Relaxed point defects in HgAl2O4 (Fd-3m)

Each is one defect in a periodic cell, named by the atoms that it adds and removes. Nearby atoms may have rearranged, and its site needn't be the most stable one. Unless it was free, the lattice is the bulk crystal's, which may come from another functional.

O in place of one Hg atom (Al24Hg11O49, charge +1, atomic moments summing to 0.9 μB), loosely relaxed in r2SCAN:
84
Lattice="-8.4592 -4.2296 4.2296 -4.2296 4.2296 8.4592 -4.2296 8.4592 -4.2296" pbc="T T T"
Al -4.169 6.15 -2.152
O -6.024 6.626 -2.009
O -4.3 6.664 -0.333
O -6.036 8.344 -0.305
O -10.398 4.05 -0.148
Al -6.314 6.391 -0.051
Al -2.16 2.078 0.027
Al -8.482 4.275 -0.002
O -6.492 4.49 0.147
O -8.22 6.205 0.134
O -4.061 1.907 0.197
Hg -7.372 9.527 1.036
Hg -7.445 1.031 1.095
O -11.984 5.145 1.177
O -6.497 6.206 1.849
O -4.111 0.171 1.938
O -10.733 1.874 1.947
O -2.347 1.913 1.932
O -8.236 4.456 1.894
O -12.705 4.404 1.955
Al -2.264 0.026 2.075
Al -4.274 2.116 2.111
Al -6.328 4.263 2.088
Al -8.486 6.356 2.056
O -6.177 2.328 2.292
O -4.412 4.05 2.278
O -10.407 6.523 2.268
O -8.638 8.269 2.266
O -8.592 -0.289 2.389
Hg -9.504 3.224 3.126
Hg -5.402 -1.093 3.218
Hg -5.294 7.346 3.207
O -4.428 2.296 4.027
O -6.145 4.064 4.023
O -8.628 6.52 3.995
O -10.36 8.268 4.035
O -8.667 -2.01 4.134
O -10.362 -0.234 4.068
Al -6.358 2.143 4.23
Al -4.22 4.208 4.23
Al -10.569 6.341 4.176
Al -8.424 8.414 4.198
Al -8.449 0.04 4.286
O -6.549 0.225 4.431
O -8.292 1.949 4.42
Al -12.643 4.282 4.375
O -10.761 4.423 4.416
O -12.493 6.163 4.434
O -6.495 8.631 4.444
O -8.239 10.344 4.43
Hg -11.651 1.085 5.256
Hg -7.417 5.28 5.287
Hg -11.608 9.519 5.296
O -10.762 6.147 6.134
O -8.279 0.203 6.174
O -6.549 1.942 6.152
O -12.493 4.422 6.21
O -4.043 4.37 6.166
O -8.234 8.549 6.16
Al -6.357 -0.02 6.335
Al -8.463 2.122 6.353
Al -10.565 4.228 6.368
Al -12.669 6.367 6.371
Al -14.814 8.444 6.388
O -10.392 2.298 6.533
O -8.661 4.045 6.547
O -12.869 8.292 6.548
O -14.589 6.517 6.554
O -6.111 6.472 6.576
Hg -9.526 -1.075 7.392
Hg -5.291 3.13 7.436
Hg -9.573 7.351 7.43
O -8.656 2.292 8.281
O -10.411 4.025 8.288
O -12.85 6.557 8.29
Al -10.571 2.084 8.46
Al -8.503 4.213 8.466
Al -14.777 6.37 8.482
O -10.764 0.163 8.657
O -12.49 1.894 8.66
O -6.569 4.396 8.655
O -10.766 1.883 10.382
Al -12.661 2.029 10.568
Al -14.764 4.163 10.588

O in place of one Hg atom (Al24Hg11O49, charge -1, atomic moments summing to 0.9 μB), loosely relaxed in r2SCAN:
84
Lattice="-8.4592 -4.2296 4.2296 -4.2296 4.2296 8.4592 -4.2296 8.4592 -4.2296" pbc="T T T"
Al -4.22 6.36 -2.166
O -6.126 6.541 -1.99
O -10.422 4.062 -0.162
O -4.424 6.493 -0.226
O -6.15 8.238 -0.207
Al -6.325 6.313 -0.062
Al -2.023 2.102 0.012
Al -8.543 4.227 -0.016
O -8.2 6.148 0.089
O -4.009 1.914 0.2
O -6.526 4.402 0.163
Hg -7.372 9.546 1.002
Hg -7.402 1.054 1.065
O -10.304 6.629 1.645
O -4.015 0.195 1.942
O -10.794 1.889 1.906
O -2.286 1.945 1.939
O -8.266 4.429 1.88
O -6.517 6.16 1.879
Al -8.402 6.329 1.991
Al -2.059 0.033 2.092
Al -4.203 2.123 2.108
Al -6.328 4.237 2.072
O -8.673 8.264 2.24
O -8.676 -0.203 2.26
O -6.143 2.335 2.265
O -12.837 4.052 2.308
O -4.401 4.055 2.294
O -11.1 5.842 2.486
Hg -9.58 3.234 3.103
Hg -5.307 -1.054 3.18
Hg -5.305 7.338 3.25
O -8.788 6.445 3.886
O -10.484 8.139 3.888
O -10.411 -0.196 3.998
O -4.435 2.323 4.027
O -6.169 4.077 4.008
O -8.619 -1.935 4.05
Al -8.471 -0.049 4.186
Al -6.383 2.17 4.178
Al -12.701 4.186 4.239
Al -4.207 4.233 4.226
Al -8.508 8.426 4.163
O -6.554 0.29 4.314
Al -10.678 6.234 4.311
O -8.312 1.973 4.39
O -6.596 8.617 4.387
O -8.316 10.344 4.387
O -10.805 4.311 4.532
O -12.593 6.085 4.534
Hg -7.464 5.338 5.243
Hg -11.591 1.071 5.274
Hg -11.598 9.443 5.278
O -8.275 0.211 6.097
O -6.542 1.966 6.116
O -4.041 4.405 6.139
O -8.326 8.601 6.087
Al -6.374 0.078 6.22
O -12.519 4.368 6.237
O -10.784 6.126 6.194
Al -8.464 2.133 6.316
Al -6.372 8.428 6.307
Al -10.598 4.186 6.407
Al -12.736 6.294 6.403
Al -14.822 8.46 6.425
O -8.65 4.047 6.542
O -6.166 6.501 6.512
O -12.877 8.235 6.53
O -10.373 2.274 6.578
O -14.65 6.51 6.563
Hg -9.415 -1.071 7.399
Hg -5.276 3.204 7.405
Hg -9.484 7.368 7.429
O -8.603 2.29 8.269
O -10.357 4.013 8.31
O -12.908 6.512 8.289
Al -10.541 2.073 8.491
Al -8.432 4.22 8.477
Al -14.852 6.412 8.468
O -10.733 0.156 8.662
O -12.463 1.904 8.663
O -6.522 4.423 8.653
O -10.744 1.909 10.387
Al -12.667 2.086 10.648

O in place of one Al atom (Al23Hg12O49, charge -1), loosely relaxed in r2SCAN:
84
Lattice="-8.4592 -4.2296 4.2296 -4.2296 4.2296 8.4592 -4.2296 8.4592 -4.2296" pbc="T T T"
O -6.121 6.568 -1.921
Al -4.153 6.552 -1.913
O -10.298 4.034 -0.225
Al -8.329 4.223 -0.131
O -4.456 6.551 -0.095
O -6.258 8.267 -0.11
Al -2.118 2.143 0.024
Al -6.36 6.354 -0.002
O -6.394 4.434 0.126
O -8.229 6.061 0.06
O -4.011 1.96 0.181
Hg -11.778 5.093 0.872
Hg -7.374 1.066 1.068
Hg -7.511 9.462 1.524
O -8.202 4.3 1.761
O -4.041 0.218 1.929
O -2.313 1.967 1.949
O -6.564 6.105 1.903
O -8.88 8.003 1.873
Al -8.599 6.206 1.981
O -10.746 2.101 2.05
Al -6.323 4.207 2.126
O -10.548 6.34 2.127
Al -10.387 0.134 2.158
Al -2.152 0.053 2.196
Al -4.209 2.125 2.191
O -6.121 2.309 2.33
O -4.414 4.043 2.34
O -8.546 -0.172 2.386
O -12.936 4.127 2.409
Hg -5.271 -1.008 3.241
Hg -5.659 7.397 3.244
Hg -9.393 3.382 3.284
O -8.905 6.005 3.78
O -10.868 7.995 3.808
O -10.411 -0.133 4.011
O -8.698 -1.902 4.054
O -4.395 2.299 4.119
O -6.179 4.079 4.092
Al -10.709 6.207 4.089
Al -8.468 0.05 4.238
Al -6.329 2.146 4.259
Al -4.251 4.245 4.266
O -6.608 0.215 4.366
O -8.256 1.987 4.438
Al -12.815 4.215 4.386
O -10.923 4.292 4.467
O -12.633 6.053 4.464
O -8.164 10.474 4.556
O -8.514 9.045 4.768
Hg -7.488 5.705 5.221
Hg -11.29 9.48 5.182
Hg -11.614 1.065 5.371
O -8.384 0.223 6.078
O -10.764 6.122 6.068
O -6.536 1.857 6.18
O -4.007 4.425 6.216
O -8.173 8.825 6.196
Al -6.447 -0.143 6.264
O -12.554 4.393 6.289
Al -12.666 6.33 6.32
Al -14.733 8.487 6.309
Al -8.453 2.152 6.361
Al -10.603 4.208 6.359
O -12.829 8.284 6.428
O -8.607 4.081 6.519
O -14.578 6.546 6.548
O -6.127 6.568 6.535
O -10.369 2.319 6.571
Hg -5.373 3.186 7.334
Hg -9.536 7.289 7.322
Hg -9.451 -1.023 7.45
O -12.702 6.606 8.199
O -8.607 2.304 8.297
O -10.357 4.056 8.28
Al -8.441 4.221 8.448
Al -10.561 2.131 8.485
Al -14.567 6.416 8.541
O -10.776 0.212 8.654
O -12.521 1.963 8.666
O -6.499 4.435 8.685
O -14.417 4.668 8.869
O -10.742 1.943 10.404
Al -12.652 2.136 10.573

O in place of one Al atom (Al23Hg12O49, charge -3), loosely relaxed in r2SCAN:
84
Lattice="-8.4592 -4.2296 4.2296 -4.2296 4.2296 8.4592 -4.2296 8.4592 -4.2296" pbc="T T T"
Al -4.101 6.54 -1.989
O -3.822 4.687 -1.909
O -6.127 6.596 -1.922
O -10.212 4.154 -0.271
Al -8.327 4.25 -0.164
O -4.467 6.595 -0.09
O -6.294 8.283 -0.105
Al -2.083 2.103 0.002
O -8.207 6.096 0.048
Al -6.342 6.374 -0.016
O -6.395 4.456 0.12
O -3.985 1.946 0.189
Hg -11.81 5.048 0.869
Hg -7.412 1.068 1.034
Hg -7.505 9.473 1.517
O -8.189 4.316 1.733
O -4.03 0.211 1.91
O -2.294 1.957 1.936
O -6.552 6.123 1.901
O -8.881 8.007 1.881
Al -8.608 6.202 1.953
O -10.599 2.116 2.118
Al -6.317 4.221 2.1
O -10.548 6.339 2.074
Al -2.134 0.046 2.162
Al -10.428 0.179 2.186
Al -4.196 2.123 2.165
O -6.117 2.305 2.294
O -4.4 4.042 2.323
O -8.56 -0.176 2.351
O -12.949 4.162 2.465
Hg -5.272 -1.024 3.196
Hg -9.349 3.446 3.321
Hg -5.734 7.453 3.276
O -8.933 5.941 3.742
O -10.922 7.972 3.75
O -8.658 -1.917 4.012
O -6.192 4.089 4.046
O -10.332 -0.159 4.068
O -4.399 2.298 4.096
Al -10.726 6.205 4.093
Al -8.455 0.04 4.208
Al -6.328 2.171 4.227
O -6.59 0.219 4.341
Al -4.269 4.253 4.277
O -8.242 1.981 4.412
Al -12.841 4.226 4.373
O -10.952 4.301 4.467
O -12.664 6.064 4.463
O -7.991 10.962 4.678
Hg -7.519 5.791 5.213
Hg -11.162 9.449 5.175
Hg -11.638 1.063 5.278
O -8.826 8.276 5.413
O -8.357 0.23 6.051
O -6.546 1.931 6.132
O -10.81 6.103 6.067
Al -6.454 -0.176 6.221
O -4.044 4.413 6.2
Al -8.454 2.17 6.339
Al -10.629 4.212 6.347
O -12.596 4.394 6.288
Al -12.689 6.346 6.318
O -12.796 8.292 6.381
O -10.381 2.314 6.54
O -8.627 4.093 6.486
O -14.593 6.591 6.542
O -6.137 6.576 6.534
Hg -9.448 -0.997 7.422
Hg -9.567 7.225 7.381
Hg -5.21 2.758 7.471
O -12.738 6.622 8.195
O -8.594 2.295 8.266
O -10.351 4.054 8.269
Al -8.389 4.204 8.415
Al -10.562 2.133 8.451
O -10.782 0.221 8.631
O -12.538 1.97 8.634
O -6.469 4.409 8.633
Al -14.653 6.507 8.582
O -14.54 4.717 8.869
O -10.752 1.958 10.359
Al -10.518 0.049 10.53
Al -12.676 2.101 10.549

O in place of one Al atom (Al23Hg12O49, charge -5), loosely relaxed in r2SCAN:
84
Lattice="-8.4592 -4.2296 4.2296 -4.2296 4.2296 8.4592 -4.2296 8.4592 -4.2296" pbc="T T T"
Al -4.52 6.269 -2.18
O -6.375 6.666 -1.771
O -3.231 5.334 -1.433
O -10.175 4.106 -0.299
Al -8.307 4.198 -0.118
O -6.402 8.409 -0.062
Al -2.032 2.064 0.008
O -4.029 1.99 0.104
O -8.296 6.066 0.11
Al -6.462 6.389 0.099
O -6.425 4.429 0.158
O -4.715 6.667 0.308
Hg -7.38 1.108 1.044
Hg -11.772 4.894 0.988
Hg -7.562 9.461 1.619
O -9.582 1.895 1.699
O -8.25 4.266 1.793
O -4.121 0.271 1.873
O -2.328 1.932 1.934
O -8.918 7.984 1.921
Al -8.642 6.14 2.014
O -6.714 6.119 2.008
Al -10.282 0.224 2.135
Al -4.234 2.168 2.15
Al -6.384 4.227 2.104
O -10.541 6.278 2.074
Al -2.226 0.048 2.249
O -8.46 -0.328 2.347
O -6.122 2.33 2.319
O -4.4 4.061 2.318
O -13.033 3.995 2.501
Hg -5.258 -1.046 3.192
Hg -9.867 3.258 3.156
Hg -5.477 7.388 3.207
O -11.018 7.928 3.701
O -8.954 5.956 3.801
O -8.577 -2.081 4.026
O -4.405 2.298 4.099
O -6.174 4.109 4.076
Al -10.72 6.228 4.123
O -10.191 -0.314 4.163
Al -8.405 0.022 4.199
Al -6.353 2.208 4.232
Al -4.249 4.214 4.25
O -6.568 0.226 4.353
O -8.253 2.024 4.366
Al -12.921 4.197 4.397
O -12.672 6.026 4.434
O -10.967 4.305 4.476
O -6.362 8.78 4.548
O -7.846 10.985 4.738
Hg -11.615 1.039 5.142
Hg -11.446 9.55 5.074
Hg -7.486 5.837 5.179
O -9.357 8.953 5.573
O -8.343 0.264 6.035
O -10.727 6.148 6.048
Al -6.469 -0.187 6.232
O -6.539 1.971 6.15
O -4.003 4.358 6.184
Al -8.473 2.204 6.258
O -12.531 4.456 6.312
Al -12.595 6.379 6.261
O -12.821 8.288 6.326
Al -14.713 8.468 6.291
Al -10.599 4.265 6.356
O -10.399 2.323 6.51
O -8.638 4.112 6.47
O -14.571 6.548 6.508
O -6.091 6.508 6.536
Hg -9.154 7.57 7.134
Hg -9.416 -1.025 7.364
Hg -5.155 2.766 7.525
O -12.624 6.596 8.046
O -8.641 2.331 8.219
O -10.371 4.053 8.258
Al -10.571 2.114 8.416
Al -8.433 4.261 8.382
Al -14.529 6.395 8.486
O -10.756 0.188 8.596
O -12.496 1.92 8.645
O -6.516 4.386 8.635
O -10.701 1.911 10.336
Al -12.619 2.029 10.591

O in place of one Al atom (Al23Hg12O49, charge -2, atomic moments summing to 0.9 μB), loosely relaxed in r2SCAN:
84
Lattice="-8.4592 -4.2296 4.2296 -4.2296 4.2296 8.4592 -4.2296 8.4592 -4.2296" pbc="T T T"
Al -4.204 6.556 -1.932
O -6.254 6.655 -1.894
O -10.208 4.167 -0.343
Al -8.342 4.296 -0.177
O -6.313 8.348 -0.093
Al -2.03 2.04 -0.003
Al -6.407 6.443 0.032
O -4.58 6.612 -0.032
O -6.442 4.508 0.149
O -8.25 6.127 0.103
O -3.957 1.909 0.166
Hg -11.739 5.016 0.933
Hg -7.457 1.052 1.025
Hg -7.54 9.516 1.446
O -8.223 4.326 1.756
O -4.063 0.22 1.898
O -2.297 1.934 1.937
O -8.875 8.053 1.926
O -6.594 6.166 1.961
Al -8.594 6.251 2.015
Al -4.2 2.129 2.147
Al -6.316 4.245 2.113
O -10.543 6.384 2.116
Al -10.397 0.066 2.235
Al -2.177 0.065 2.183
O -6.133 2.321 2.256
O -4.398 4.056 2.277
O -8.551 -0.197 2.384
O -12.973 4.15 2.477
O -10.994 1.729 2.673
Hg -9.527 3.281 3.016
Hg -5.295 -1.016 3.188
Hg -5.668 7.507 3.309
O -8.892 6.011 3.782
O -10.828 8.032 3.796
O -8.579 -1.97 4.018
O -6.168 4.077 4.025
O -10.316 -0.313 4.123
O -4.398 2.306 4.055
Al -10.671 6.222 4.086
Al -8.438 0.012 4.235
Al -6.347 2.176 4.207
Al -4.243 4.251 4.226
O -6.582 0.243 4.352
O -8.269 2.013 4.383
Al -12.832 4.245 4.381
O -10.916 4.29 4.431
O -12.598 6.087 4.427
O -7.863 10.962 4.729
Hg -11.231 9.545 5.118
Hg -11.612 1.069 5.179
Hg -7.449 5.595 5.204
O -10.748 6.134 6.042
O -8.331 0.252 6.066
O -6.522 1.955 6.142
O -7.953 8.038 6.086
Al -6.437 -0.109 6.247
O -3.994 4.383 6.162
O -8.922 9.002 6.155
Al -8.46 2.187 6.298
Al -10.605 4.205 6.304
O -12.57 4.442 6.279
Al -12.627 6.388 6.256
O -12.78 8.337 6.341
O -14.555 6.61 6.433
O -10.392 2.318 6.503
O -8.626 4.089 6.48
O -6.053 6.468 6.52
Hg -9.439 -1.025 7.382
Hg -5.153 2.841 7.483
Hg -9.714 7.133 7.591
O -12.705 6.667 8.135
O -8.621 2.309 8.24
O -10.365 4.078 8.239
Al -14.627 6.521 8.286
Al -10.576 2.152 8.398
Al -8.398 4.197 8.409
O -10.765 0.237 8.568
O -12.537 1.971 8.614
O -6.46 4.374 8.642
O -14.444 4.853 8.935
O -10.735 1.971 10.313
Al -10.487 0.09 10.445
Al -12.642 2.06 10.553

O in place of one Al atom (Al23Hg12O49, charge -4, atomic moments summing to 0.9 μB), loosely relaxed in r2SCAN:
84
Lattice="-8.4592 -4.2296 4.2296 -4.2296 4.2296 8.4592 -4.2296 8.4592 -4.2296" pbc="T T T"
Al -4.506 6.335 -2.018
O -6.466 6.702 -1.837
O -3.301 5.107 -1.509
O -10.182 4.079 -0.293
Al -8.321 4.192 -0.118
O -6.399 8.374 -0.062
Al -2.024 2.074 0.014
O -4.685 6.616 -0.002
O -4.021 1.982 0.113
O -6.449 4.436 0.135
O -8.328 6.065 0.116
Al -6.501 6.398 0.066
Hg -11.72 4.911 0.991
Hg -7.37 1.101 1.051
Hg -7.558 9.471 1.606
O -9.617 1.852 1.735
O -8.257 4.284 1.808
O -4.143 0.285 1.869
O -2.348 1.953 1.934
O -8.907 7.994 1.922
O -6.668 6.138 1.952
Al -8.637 6.161 2.023
Al -10.258 0.143 2.113
Al -4.247 2.182 2.143
Al -6.384 4.238 2.097
O -10.576 6.337 2.142
Al -2.258 0.086 2.208
O -6.132 2.35 2.309
O -4.406 4.084 2.295
O -8.432 -0.342 2.35
O -13.084 4.08 2.462
Hg -5.27 -1.035 3.185
Hg -9.846 3.243 3.167
Hg -5.461 7.367 3.229
O -8.942 5.984 3.813
O -10.947 8.003 3.759
O -8.572 -2.078 4.04
O -4.403 2.31 4.085
O -6.168 4.123 4.069
Al -10.716 6.238 4.126
O -10.171 -0.296 4.182
Al -8.386 0.017 4.211
Al -6.345 2.217 4.234
Al -4.244 4.216 4.248
O -6.554 0.247 4.358
O -8.239 2.033 4.384
Al -12.931 4.22 4.351
O -12.653 6.057 4.423
O -10.968 4.308 4.454
O -6.357 8.76 4.53
O -7.852 10.962 4.828
Hg -11.623 1.052 5.122
Hg -11.385 9.569 5.082
Hg -7.475 5.802 5.195
O -9.393 9.007 5.686
O -8.312 0.264 6.058
O -10.737 6.134 6.051
Al -6.446 -0.126 6.243
O -6.507 1.967 6.176
O -12.553 4.412 6.246
O -3.998 4.352 6.191
Al -8.459 2.199 6.263
Al -10.604 4.241 6.343
Al -12.614 6.369 6.263
O -12.805 8.289 6.332
Al -14.705 8.46 6.287
O -10.398 2.304 6.5
O -8.639 4.1 6.475
O -14.566 6.545 6.507
O -6.082 6.524 6.542
Hg -9.223 7.494 7.193
Hg -9.433 -1.018 7.345
Hg -5.118 2.798 7.564
O -12.64 6.573 8.058
O -8.634 2.308 8.232
O -10.38 4.035 8.247
Al -10.569 2.101 8.42
Al -8.439 4.259 8.383
Al -14.546 6.373 8.514
O -10.755 0.181 8.598
O -6.526 4.395 8.631
O -12.488 1.911 8.653
O -10.689 1.894 10.341
Al -12.6 2.017 10.604

Hg in place of one O atom (Al24Hg13O47, charge +2), loosely relaxed in r2SCAN:
84
Lattice="-8.4592 -4.2296 4.2296 -4.2296 4.2296 8.4592 -4.2296 8.4592 -4.2296" pbc="T T T"
Al -4.222 6.331 -2.082
Al -6.354 8.471 -2.05
O -6.121 6.545 -1.908
O -10.323 4.075 -0.158
O -4.368 6.553 -0.183
O -6.117 8.283 -0.143
Al -2.141 2.157 -0.003
Al -8.386 4.25 0.028
Al -6.263 6.358 0.007
O -4.017 1.895 0.221
O -6.48 4.443 0.209
O -8.177 6.187 0.22
Hg -12.334 4.62 0.362
Hg -7.368 1.066 1.072
Hg -7.377 9.549 1.077
O -10.78 1.93 1.908
O -2.279 1.929 1.94
Hg -10.783 6.033 1.886
O -6.381 6.176 1.941
O -4.013 0.174 1.961
O -8.183 4.456 1.958
Al -4.197 2.1 2.145
Al -6.256 4.233 2.118
Al -8.176 6.37 2.125
O -8.737 8.218 2.238
O -8.678 -0.172 2.269
O -6.118 2.323 2.287
O -4.36 4.018 2.33
O -12.849 4.069 2.364
Hg -9.56 3.239 3.126
Hg -5.273 -1.074 3.223
Hg -5.192 7.447 3.278
O -10.453 8.214 3.945
O -8.66 -1.865 4.025
O -10.418 -0.173 4.009
O -6.13 4.062 4.032
O -8.708 6.528 3.978
O -4.43 2.297 4.067
Al -8.495 0.054 4.192
Al -6.377 2.155 4.151
Al -4.195 4.214 4.242
Al -8.489 8.473 4.197
Al -12.659 4.251 4.297
O -6.563 0.238 4.379
O -8.317 1.963 4.369
O -6.583 8.657 4.383
O -8.296 10.41 4.391
O -10.731 4.456 4.498
O -12.469 6.186 4.507
Al -10.567 6.367 4.502
Hg -11.615 1.065 5.318
Hg -7.41 5.273 5.276
Hg -11.61 9.548 5.306
O -8.309 0.238 6.122
O -6.627 1.986 6.061
O -8.305 8.656 6.103
O -12.477 4.445 6.204
O -4.02 4.417 6.195
Al -6.4 0.191 6.289
Al -8.537 2.155 6.309
O -10.747 6.177 6.3
Al -14.737 8.473 6.335
Al -6.364 8.458 6.322
Al -10.569 4.234 6.427
Al -12.68 6.361 6.422
O -6.173 6.54 6.513
O -10.402 2.324 6.567
O -8.655 4.063 6.554
O -14.595 6.548 6.568
O -12.83 8.286 6.571
Hg -5.418 3.082 7.265
Hg -9.466 -1.074 7.411
Hg -9.411 7.443 7.491
O -8.62 2.298 8.256
O -10.358 4.019 8.324
O -12.869 6.554 8.319
Al -10.542 2.102 8.489
Al -8.445 4.215 8.49
Al -14.769 6.333 8.466
O -10.725 0.176 8.675
O -12.465 1.895 8.671
O -6.494 4.416 8.665
O -10.744 1.931 10.407
Al -12.688 2.157 10.547

Hg in place of one O atom (Al24Hg13O47, charge +4), loosely relaxed in r2SCAN:
84
Lattice="-8.4592 -4.2296 4.2296 -4.2296 4.2296 8.4592 -4.2296 8.4592 -4.2296" pbc="T T T"
Al -4.216 6.255 -2.133
Al -6.38 8.431 -2.076
O -6.098 6.517 -1.962
O -10.244 3.998 -0.202
O -4.353 6.527 -0.244
O -6.122 8.242 -0.175
Al -2.163 2.143 0.021
Al -8.355 4.218 0.011
Al -6.266 6.328 -0.026
O -6.473 4.423 0.206
O -8.193 6.149 0.187
O -4.036 1.913 0.263
Hg -12.076 4.609 0.39
Hg -7.374 9.517 1.044
Hg -7.387 1.072 1.131
O -10.777 1.884 1.872
O -2.274 1.891 1.942
O -8.216 4.446 1.933
O -6.382 6.165 1.906
O -4.037 0.183 1.988
Al -6.267 4.24 2.122
Al -8.176 6.321 2.064
Al -4.246 2.1 2.172
Hg -11.834 6.435 2.173
O -8.784 8.143 2.168
O -8.668 -0.19 2.326
O -6.144 2.341 2.327
O -12.867 4.097 2.329
O -4.36 4.029 2.369
Hg -9.575 3.211 3.086
Hg -5.154 7.407 3.205
Hg -5.292 -1.038 3.292
O -8.748 6.459 3.89
O -10.473 8.144 3.876
O -10.432 -0.178 4.032
O -6.164 4.107 4.047
O -4.447 2.331 4.113
O -8.66 -1.857 4.154
Al -8.523 0.107 4.209
Al -6.399 2.215 4.19
Al -8.452 8.413 4.153
Al -12.662 4.197 4.272
Al -4.262 4.26 4.293
O -8.274 10.337 4.34
O -6.578 0.285 4.427
O -8.354 1.982 4.439
O -12.449 6.175 4.363
O -6.559 8.584 4.359
O -10.729 4.451 4.462
Al -10.502 6.316 4.546
Hg -11.635 1.082 5.332
Hg -7.421 5.321 5.312
Hg -11.608 9.529 5.255
O -6.633 2.081 6.115
O -12.493 4.467 6.142
O -8.3 8.584 6.057
O -8.288 0.194 6.173
O -4.014 4.434 6.238
Al -6.326 0.329 6.286
O -10.763 6.174 6.298
Al -6.355 8.426 6.326
Al -8.544 2.226 6.353
Al -10.583 4.239 6.435
Al -12.67 6.359 6.416
Al -14.709 8.485 6.359
O -14.578 6.525 6.519
O -12.803 8.261 6.532
O -10.417 2.336 6.593
O -8.681 4.11 6.572
O -6.136 6.51 6.571
Hg -5.385 3.152 7.371
Hg -9.891 -0.975 7.47
Hg -9.403 7.432 7.493
O -8.637 2.33 8.281
O -10.386 4.054 8.337
O -12.846 6.505 8.29
Al -14.734 6.247 8.423
Al -10.561 2.179 8.539
Al -8.471 4.243 8.515
O -12.485 1.931 8.714
O -6.524 4.427 8.683
O -10.745 0.29 8.764
O -10.753 1.961 10.471
Al -12.669 2.156 10.577

Hg in place of one Al atom (Al23Hg13O48, charge -1), relaxed in r2SCAN:
84
Lattice="-8.4592 -4.2296 4.2296 -4.2296 4.2296 8.4592 -4.2296 8.4592 -4.2296" pbc="T T T"
Al -4.111 6.482 -1.979
O -3.854 4.63 -1.946
O -6.109 6.567 -1.911
O -10.253 4.127 -0.239
Al -8.346 4.23 -0.113
O -4.457 6.595 -0.083
O -6.256 8.271 -0.14
Al -2.114 2.113 0.003
Al -6.342 6.344 -0.001
O -6.428 4.417 0.138
O -8.227 6.093 0.082
O -4.037 1.939 0.169
Hg -11.768 5.09 0.918
Hg -7.406 1.051 1.043
Hg -7.444 9.541 1.259
O -8.218 4.332 1.795
O -4.039 0.192 1.908
O -2.316 1.934 1.925
O -6.573 6.12 1.91
O -8.83 8.057 1.947
Al -8.572 6.206 1.978
Al -2.131 0.026 2.147
O -10.62 2.086 2.068
Al -4.226 2.114 2.114
Al -6.321 4.202 2.081
Al -10.462 0.141 2.223
O -10.523 6.372 2.162
O -6.137 2.293 2.301
O -4.414 4.035 2.319
O -8.583 -0.181 2.355
O -12.924 4.126 2.433
Hg -5.273 -1.054 3.175
Hg -5.49 7.378 3.217
Hg -9.374 3.368 3.311
O -8.851 6.12 3.835
O -10.744 8.056 3.854
O -8.662 -1.941 4.022
O -6.175 4.041 4.049
O -10.331 -0.181 4.101
O -4.415 2.288 4.058
Al -10.709 6.206 4.113
Al -8.456 -0.001 4.228
Al -6.338 2.114 4.223
Al -4.247 4.229 4.249
Hg -8.457 8.455 4.233
Al -12.798 4.229 4.341
O -6.581 0.179 4.357
O -8.25 1.938 4.434
O -10.89 4.333 4.466
O -12.605 6.092 4.458
O -8.061 10.797 4.624
Hg -11.428 9.541 5.241
Hg -11.641 1.052 5.281
Hg -7.406 5.444 5.278
O -8.329 0.179 6.102
O -6.538 1.871 6.147
O -10.775 6.122 6.11
Al -6.45 -0.142 6.236
O -4.049 4.415 6.177
Al -8.461 2.114 6.346
O -12.546 4.416 6.259
Al -12.686 6.345 6.343
Al -10.605 4.203 6.363
O -12.826 8.272 6.428
O -10.383 2.294 6.547
O -8.635 4.041 6.509
O -6.147 6.589 6.537
O -14.597 6.566 6.576
Hg -9.47 7.375 7.205
Hg -9.509 -1.053 7.412
Hg -5.273 3.004 7.411
O -12.767 6.596 8.227
O -8.627 2.288 8.269
O -10.366 4.036 8.27
Al -8.435 4.228 8.438
Al -10.572 2.114 8.457
O -10.777 0.192 8.645
O -12.516 1.94 8.646
O -6.507 4.416 8.636
Al -14.664 6.483 8.573
O -14.627 4.634 8.833
O -10.76 1.934 10.368
Al -10.539 0.025 10.553
Al -12.682 2.113 10.569
